CsSnFBr2 (P21/m)

The starting structure is a guess, made by putting other elements into another crystal's structure, and relaxing or resizing it with learned potentials.

HSE06: hybrid DFT, gave the structure
r2SCAN: meta-GGA DFT, relaxed for itself
r2SCAN+D3(BJ)+SOC: meta-GGA DFT, at the HSE06 geometry

Computing times, on virtual CPUs of a shared AMD EPYC server
Method | k-points | One run
HSE06 | 3×6×3 | 83 s on 2 CPUs
r2SCAN | 3×6×3 | 62 s on 1 CPU
r2SCAN+D3(BJ)+SOC | 3×6×3 | 49 s on 2 CPUs
HISS+SOC | 2×3×2 | 3.6 min on 2 CPUs
One run is the wall time to compute the 10-atom cell from scratch, at fixed geometry with those k-points, plus any analysis of its bands, orbitals and charges, which differs between methods.

The formation energy's elemental references include the Br2 molecule.

The crystal is monoclinic (P21/m). Its primitive cell in POSCAR format:
CsSnFBr2
1.0
8.7437 0 0.018
0 4.4682 0
-2.6564 0 8.4702
F Br Sn Cs
2 4 2 2
Direct
0.1054 0.75 0.6902
0.8946 0.25 0.3098
0.6048 0.75 0.3445
0.3952 0.25 0.6555
0.7947 0.75 0.9856
0.2053 0.25 0.0144
0.3269 0.75 0.8516
0.6731 0.25 0.1484
0.1455 0.75 0.3358
0.8545 0.25 0.6642

Cs has 3 F at 3.09 to 3.27 Å; Sn has 4 Br at 3.00 to 3.02 and 1 F at 2.04 Å.

Property | HSE06 | r2SCAN | r2SCAN+D3(BJ)+SOC
Band gap (eV) | 3.61 | 3.20 | 3.10
Formation energy (eV/atom) | −1.763 | −1.894 | n/a
Volume per atom (Å³) | 33.11 | 31.92 | n/a
Harmonic-mean electron mass (m_e) | n/a | 0.545 | 0.567
Harmonic-mean hole mass (m_e) | n/a | n/a | 1.40

At 0 K, PBEsol in a DFT program finds no imaginary vibration at the zone centre, though the machine-learned potential PET-MAD-S 1.6 finds it unstable, with imaginary vibration at the zone centre (down to 28i cm⁻¹).